Relaxed structures: Cmcm SrSn(010) on I4/mcm KN3(101)

5 cells of SrSn(010) on 4 of KN3(101), with [10-2] along [13-1]; the film is strained by −0.2% and −2.2% in the plane and +0.8% along its normal. The learned potential PET-MAD placed the film on the substrate, for up to three pairs of terminations. DFT then relaxed up to 6 Å on each side of the interface, with the rest of the substrate held and the rest of the film rigid, and the same atoms of each slab alone.

The interface (32 K, 96 N, 20 Sn and 20 Sr atoms), relaxed in r2SCAN+rVV10:
168
Lattice="-8.8378 -5.0578 0 4.3352 -10.1156 0 0 0 44.8" pbc="T T F"
N 1.831 -7.592 7.206
N -0.337 -2.534 7.206
N 0.817 -7.834 7.732
N -1.35 -2.776 7.732
N -0.212 -8.089 8.266
N -2.379 -3.031 8.266
K -5.58 -10.932 8.684
K 0.088 -10.891 8.656
K -7.748 -5.874 8.684
K -2.079 -5.833 8.656
N -2.804 -10.232 9.24
N -4.972 -5.174 9.24
N 2.835 -10.142 9.397
N 0.668 -5.084 9.397
N -2.785 -9.198 9.799
N -4.953 -4.14 9.799
N 2.868 -9.102 9.932
N 0.7 -4.045 9.932
N -2.78 -8.165 10.361
N -4.947 -3.107 10.361
N 2.905 -8.056 10.478
N 0.738 -2.998 10.478
K 0.053 -7.357 10.989
K -2.115 -2.3 10.989
K -3.279 -12.27 11.137
K -5.447 -7.212 11.137
N 0.41 -10.187 11.525
N -5.175 -10.072 11.46
N -1.757 -5.129 11.525
N -7.343 -5.014 11.46
N -6.048 -10.506 12.119
N -8.216 -5.449 12.119
N -0.501 -10.566 12.158
N -2.669 -5.508 12.158
N -1.415 -10.945 12.794
N -3.583 -5.888 12.794
N 1.92 -5.882 12.777
N -0.247 -0.824 12.777
K -3.251 -8.742 13.311
K 2.251 -8.742 13.311
K -5.419 -3.684 13.311
K 0.084 -3.684 13.311
N -3.835 -12.986 13.822
N -6.003 -7.928 13.822
N -0.5 -7.928 13.822
N -2.668 -2.87 13.822
N -3.835 -11.985 14.45
N -6.003 -6.927 14.45
N -0.5 -6.927 14.45
N -2.668 -1.869 14.45
N -3.835 -10.984 15.078
N 1.668 -10.984 15.078
N -6.003 -5.926 15.078
N -0.5 -5.926 15.078
K -6.587 -10.171 15.588
K -1.084 -10.171 15.588
K -8.754 -5.113 15.588
K -3.251 -5.113 15.588
N -0.748 -13.02 16.099
N -2.915 -7.962 16.099
N 2.588 -7.962 16.099
N 0.42 -2.905 16.099
N -1.668 -13.414 16.727
N -3.835 -8.357 16.727
N 1.668 -8.357 16.727
N -0.5 -3.299 16.727
N -2.588 -13.809 17.355
N -4.755 -8.751 17.355
N 0.747 -8.751 17.355
N -1.42 -3.693 17.355
K -4.419 -11.6 17.866
K 1.084 -11.6 17.866
K -6.587 -6.542 17.866
K -1.084 -6.542 17.866
N -1.668 -10.787 18.376
N -3.835 -5.729 18.376
N 1.668 -5.729 18.376
N -0.5 -0.671 18.376
N -1.668 -9.786 19.005
N 3.835 -9.786 19.005
N -3.835 -4.728 19.005
N 1.668 -4.728 19.005
N -5.003 -13.843 19.633
N -7.17 -8.785 19.633
N -1.668 -8.785 19.633
N -3.835 -3.727 19.633
K -2.239 -13.023 20.154
K -4.423 -7.98 20.181
K 1.109 -7.976 20.19
K -1.073 -2.912 20.199
N -4.094 -10.809 20.655
N 1.459 -10.825 20.673
N -6.257 -5.789 20.68
N -0.747 -5.752 20.682
N -4.97 -11.232 21.315
N 0.581 -11.24 21.34
N -7.13 -6.208 21.348
N -1.643 -6.15 21.335
N -5.846 -11.658 21.976
N -0.297 -11.652 22.003
N -8.003 -6.626 22.017
N -2.538 -6.548 21.985
K 3.32 -9.47 22.436
K -2.147 -9.313 22.42
K -4.409 -4.361 22.436
K 1.11 -4.411 22.42
N -2.856 -13.649 22.869
N -5.091 -8.549 22.975
N 0.588 -8.647 23.059
N -1.71 -3.57 23.196
N -2.878 -12.545 23.292
N -5.011 -7.518 23.542
N 0.569 -7.593 23.593
N -2.9 -11.465 23.735
N -1.605 -2.512 23.716
N -4.928 -6.496 24.115
N 0.551 -6.547 24.125
N -1.5 -1.469 24.244
K -5.441 -11.005 24.911
K 0.027 -10.984 24.924
K -2.144 -5.972 24.981
K -7.497 -5.775 24.963
N -1.557 -8.771 25.698
N -2.73 -8.866 25.818
N -1.557 -13.252 25.911
N -3.889 -8.943 25.938
N -3.906 -13.277 25.96
N -2.73 -13.246 25.955
Sr -0.53 -8.396 28.234
Sr -4.903 -8.401 28.296
Sr -4.901 -3.337 28.345
Sr -0.479 -3.315 28.342
Sr -4.935 -13.451 28.358
Sn 1.636 -10.916 28.884
Sn -7.098 -5.88 28.917
Sn -2.692 -5.858 28.859
Sn 1.728 -5.856 28.861
Sn -2.717 -10.916 29.036
Sn -0.492 -5.849 30.801
Sn -0.476 -0.816 30.839
Sn -4.953 -10.916 30.903
Sn -0.5 -10.913 30.909
Sn -4.885 -5.865 30.86
Sr -2.746 -13.452 31.594
Sr -7.109 -8.386 31.585
Sr -2.704 -8.38 31.578
Sr 1.68 -8.382 31.572
Sr -2.679 -3.341 31.589
Sr -4.929 -10.915 34.319
Sr -0.527 -10.915 34.319
Sr -4.895 -5.857 34.319
Sr -0.493 -5.857 34.319
Sr -0.46 -0.8 34.319
Sn -2.743 -13.444 35.04
Sn -7.112 -8.387 35.04
Sn -2.709 -8.387 35.04
Sn 1.693 -8.387 35.04
Sn -2.676 -3.329 35.04
Sn -4.945 -13.444 37.009
Sn -4.912 -8.386 37.009
Sn -0.51 -8.386 37.009
Sn -4.878 -3.329 37.009
Sn -0.476 -3.329 37.009
Sr -2.725 -10.912 37.537
Sr 1.677 -10.912 37.537
Sr -7.094 -5.855 37.537
Sr -2.692 -5.855 37.537
Sr 1.71 -5.855 37.537

The strained slab of Cmcm SrSn(010) alone (20 Sn and 20 Sr atoms), relaxed in r2SCAN+rVV10:
40
Lattice="-8.8378 -5.0578 0 4.3352 -10.1156 0 0 0 22.4" pbc="T T F"
Sr -4.941 -13.407 6.584
Sr -4.907 -8.349 6.584
Sr -0.505 -8.349 6.584
Sr -4.874 -3.291 6.584
Sr -0.472 -3.291 6.583
Sn -2.723 -10.878 7.141
Sn 1.679 -10.878 7.141
Sn -7.092 -5.82 7.141
Sn -2.69 -5.821 7.141
Sn 1.713 -5.82 7.141
Sn -4.924 -10.879 9.099
Sn -0.522 -10.879 9.099
Sn -4.891 -5.821 9.099
Sn -0.489 -5.821 9.099
Sn -0.455 -0.764 9.099
Sr -2.74 -13.408 9.829
Sr -7.109 -8.35 9.828
Sr -2.707 -8.35 9.828
Sr 1.695 -8.35 9.828
Sr -2.673 -3.292 9.829
Sr -4.927 -10.879 12.557
Sr -0.525 -10.879 12.557
Sr -4.893 -5.821 12.557
Sr -0.491 -5.821 12.557
Sr -0.458 -0.764 12.557
Sn -2.741 -13.408 13.278
Sn -7.11 -8.351 13.278
Sn -2.707 -8.351 13.278
Sn 1.695 -8.351 13.278
Sn -2.674 -3.293 13.278
Sn -4.943 -13.408 15.247
Sn -4.91 -8.35 15.247
Sn -0.507 -8.35 15.247
Sn -4.876 -3.292 15.247
Sn -0.474 -3.292 15.247
Sr -2.723 -10.877 15.774
Sr 1.679 -10.877 15.774
Sr -7.092 -5.819 15.774
Sr -2.69 -5.819 15.774
Sr 1.712 -5.819 15.774
